Relaxed structures: Fm-3m Pt(100) on Imma Zn2SnO4(001) [spinel (100)]

5 cells of Pt(100) on 1 of Zn2SnO4(001), with [031] along [100]; the film is strained by +0.2% and −3.8% in the plane and +2.8% along its normal. The learned potential PET-MAD placed the film on the substrate, for up to three pairs of terminations. DFT then relaxed up to 6 Å on each side of the interface, with the rest of the substrate held and the rest of the film rigid, and the same atoms of each slab alone.

The interface (O48Pt30Sn12Zn24), relaxed in r2SCAN+rVV10:
114
Lattice="5.9844 0 0 0 6.236 0 0 0 50.4" pbc="T T F"
O 1.336 4.676 6.989
O 4.644 4.676 6.985
O 1.316 1.557 7.051
O 4.663 1.557 7.05
Sn 5.982 3.121 7.198
Sn 5.983 6.23 7.197
Zn 2.992 4.674 8.166
O 5.979 0.104 9.204
Zn 1.52 1.557 9.197
Zn 4.455 1.558 9.193
O 5.981 3.012 9.205
O 2.989 0.082 9.319
O 2.988 3.032 9.32
Zn -0.001 4.676 10.23
O 1.601 1.558 11.365
O 4.383 1.558 11.366
Sn 2.993 3.117 11.37
O 1.602 4.675 11.411
O 4.38 4.677 11.41
Sn 2.992 6.235 11.37
Zn 0 1.559 12.594
O 2.992 3.224 13.41
O 2.992 6.13 13.41
Zn 1.496 4.677 13.537
Zn 4.488 4.677 13.537
O 0 3.224 13.664
O 0 6.13 13.664
Zn 2.992 1.559 14.48
Sn 0 0 15.702
O 1.399 1.559 15.707
O 4.585 1.559 15.707
Sn 0 3.118 15.702
O 1.399 4.677 15.696
O 4.585 4.677 15.696
Zn 2.992 4.677 16.924
O 0 0.106 17.74
O 0 3.013 17.74
Zn 1.496 1.559 17.867
Zn 4.488 1.559 17.867
O 2.992 0.106 17.994
O 2.992 3.013 17.994
Zn 0 4.677 18.81
Sn 2.992 0 20.032
O 1.593 1.559 20.026
O 4.391 1.559 20.026
Sn 2.992 3.118 20.032
O 1.593 4.677 20.037
O 4.391 4.677 20.037
Zn 0 1.559 21.253
O 2.992 3.224 22.07
O 2.992 6.13 22.07
Zn 1.496 4.677 22.196
Zn 4.488 4.677 22.196
O 0 3.224 22.323
O 0 6.13 22.323
Zn 2.992 1.559 23.139
Sn 0 0 24.361
O 1.399 1.559 24.367
O 4.585 1.559 24.367
Sn 0 3.118 24.361
O 1.399 4.677 24.356
O 4.585 4.677 24.356
Zn 2.992 4.677 25.583
O 0.001 0.107 26.395
O 0 3.011 26.395
Zn 1.483 1.557 26.533
Zn 4.502 1.562 26.533
O 2.995 0.118 26.632
O 2.99 3 26.632
Zn 0.001 4.677 27.472
O 1.59 1.557 28.726
O 4.396 1.561 28.725
Sn 2.984 3.136 28.652
O 1.583 4.682 28.682
O 4.403 4.672 28.682
Sn 3.001 6.219 28.652
Zn 0.001 1.559 30.046
O 3.022 3.274 30.66
O 2.964 6.08 30.66
Zn 4.525 4.606 30.972
Zn 1.461 4.749 30.973
O 0.084 3.245 31.125
O 5.902 6.11 31.125
Zn 2.993 1.559 31.509
Pt 0.611 3.353 33.18
Pt 5.375 6.003 33.179
Pt 2.993 4.678 33.458
Pt 1.779 0.914 33.578
Pt 4.207 2.206 33.578
Pt 3.646 0.264 35.419
Pt 2.34 2.858 35.419
Pt 4.827 4.066 35.404
Pt 1.159 5.292 35.404
Pt 0.001 1.561 35.468
Pt 1.804 0.936 37.419
Pt 4.182 2.185 37.419
Pt 0.596 3.438 37.443
Pt 2.993 4.678 37.427
Pt 5.39 5.919 37.443
Pt 3.591 0.312 39.439
Pt 0.001 1.559 39.439
Pt 2.394 2.807 39.439
Pt 4.788 4.054 39.439
Pt 1.198 5.301 39.439
Pt 1.795 0.933 41.455
Pt 4.189 2.18 41.455
Pt 0.598 3.427 41.455
Pt 2.992 4.674 41.455
Pt 5.386 5.921 41.455
Pt 3.589 0.309 43.421
Pt 5.983 1.556 43.421
Pt 2.392 2.803 43.421
Pt 4.786 4.05 43.421
Pt 1.195 5.297 43.421

The strained slab of Fm-3m Pt(100) alone (Pt30), relaxed in r2SCAN+rVV10:
30
Lattice="5.9844 0 0 0 6.236 0 0 0 23.04" pbc="T T F"
Pt 1.799 0.935 6.548
Pt 4.193 2.182 6.548
Pt 0.602 3.429 6.548
Pt 2.996 4.676 6.548
Pt 5.39 5.924 6.548
Pt 3.595 0.312 8.509
Pt 0.004 1.559 8.509
Pt 2.398 2.806 8.509
Pt 4.792 4.054 8.509
Pt 1.201 5.301 8.509
Pt 1.801 0.937 10.51
Pt 4.194 2.184 10.51
Pt 0.604 3.432 10.51
Pt 2.998 4.679 10.51
Pt 5.391 5.926 10.51
Pt 3.597 0.315 12.524
Pt 0.006 1.562 12.524
Pt 2.4 2.809 12.524
Pt 4.794 4.056 12.524
Pt 1.203 5.303 12.524
Pt 1.801 0.935 14.539
Pt 4.195 2.182 14.539
Pt 0.604 3.43 14.539
Pt 2.998 4.677 14.539
Pt 5.391 5.924 14.539
Pt 3.595 0.311 16.506
Pt 0.004 1.558 16.506
Pt 2.398 2.805 16.506
Pt 4.792 4.053 16.506
Pt 1.201 5.3 16.506

The interface (O48Pt30Sn12Zn24), relaxed in r2SCAN+rVV10:
114
Lattice="5.9844 0 0 0 6.236 0 0 0 50.4" pbc="T T F"
Zn 2.978 4.676 6.925
O 5.98 0.123 7.174
O 5.983 2.992 7.175
Zn 1.309 1.557 7.316
Zn 4.669 1.558 7.31
O 2.989 0.202 7.364
O 2.989 2.913 7.362
Zn 5.981 4.676 8.04
O 1.63 4.675 9.399
O 4.353 4.677 9.402
Sn 2.992 0.018 9.474
O 1.607 1.558 9.475
O 4.376 1.558 9.476
Sn 2.992 3.098 9.473
Zn 0.001 1.558 10.674
O 2.992 3.232 11.506
O 2.992 6.123 11.506
Zn 1.496 4.677 11.6
Zn 4.488 4.677 11.6
O 0 3.224 11.727
O 0 6.13 11.727
Zn 2.992 1.559 12.543
Sn 0 0 13.765
O 1.399 1.559 13.771
O 4.585 1.559 13.771
Sn 0 3.118 13.765
O 1.399 4.677 13.759
O 4.585 4.677 13.759
Zn 2.992 4.677 14.987
O 0 0.106 15.803
O 0 3.013 15.803
Zn 1.496 1.559 15.93
Zn 4.488 1.559 15.93
O 2.992 0.106 16.057
O 2.992 3.013 16.057
Zn 0 4.677 16.873
Sn 2.992 0 18.095
O 1.593 1.559 18.089
O 4.391 1.559 18.089
Sn 2.992 3.118 18.095
O 1.593 4.677 18.101
O 4.391 4.677 18.101
Zn 0 1.559 19.317
O 2.992 3.224 20.133
O 2.992 6.13 20.133
Zn 1.496 4.677 20.26
Zn 4.488 4.677 20.26
O 0 3.224 20.387
O 0 6.13 20.387
Zn 2.992 1.559 21.203
Sn 0 0 22.425
O 1.399 1.559 22.431
O 4.585 1.559 22.431
Sn 0 3.118 22.425
O 1.399 4.677 22.419
O 4.585 4.677 22.419
Zn 2.992 4.677 23.647
O 0 0.106 24.463
O 0 3.013 24.463
Zn 1.496 1.559 24.59
Zn 4.488 1.559 24.59
O 2.992 0.106 24.717
O 2.992 3.013 24.717
Zn 0 4.677 25.533
Sn 3.001 3.122 26.745
O 1.594 4.672 26.747
O 4.392 4.683 26.747
Sn 2.986 6.232 26.745
O 1.596 1.563 26.757
O 4.391 1.555 26.757
Zn 0.002 1.559 27.996
O 2.998 3.252 28.773
O 2.993 6.103 28.773
Zn 1.5 4.645 28.911
Zn 4.49 4.709 28.911
O 5.95 3.263 29.04
O 0.038 6.092 29.041
Zn 2.999 1.559 29.795
O 4.582 1.517 30.937
O 1.408 1.601 30.925
Sn 0.071 0.048 31.074
Sn 5.926 3.07 31.072
O 1.381 4.591 31.175
O 4.62 4.762 31.176
Pt 1.833 4.124 33.256
Pt 4.202 5.237 33.265
Pt 3.022 1.565 33.477
Pt 0.596 0.33 33.62
Pt 5.449 2.797 33.625
Pt 3.581 3.48 35.433
Pt 2.463 5.883 35.432
Pt 4.773 0.929 35.497
Pt 1.275 2.195 35.496
Pt 0.031 4.681 35.489
Pt 0.629 0.311 37.456
Pt 3.024 1.562 37.482
Pt 5.419 2.813 37.454
Pt 1.831 4.064 37.494
Pt 4.216 5.296 37.494
Pt 4.82 0.937 39.486
Pt 1.229 2.184 39.486
Pt 3.623 3.432 39.486
Pt 0.032 4.679 39.486
Pt 2.426 5.926 39.486
Pt 0.63 0.31 41.501
Pt 3.023 1.558 41.501
Pt 5.417 2.805 41.501
Pt 1.826 4.052 41.501
Pt 4.22 5.299 41.501
Pt 4.817 0.934 43.467
Pt 1.227 2.181 43.467
Pt 3.62 3.428 43.467
Pt 0.03 4.675 43.467
Pt 2.424 5.922 43.467
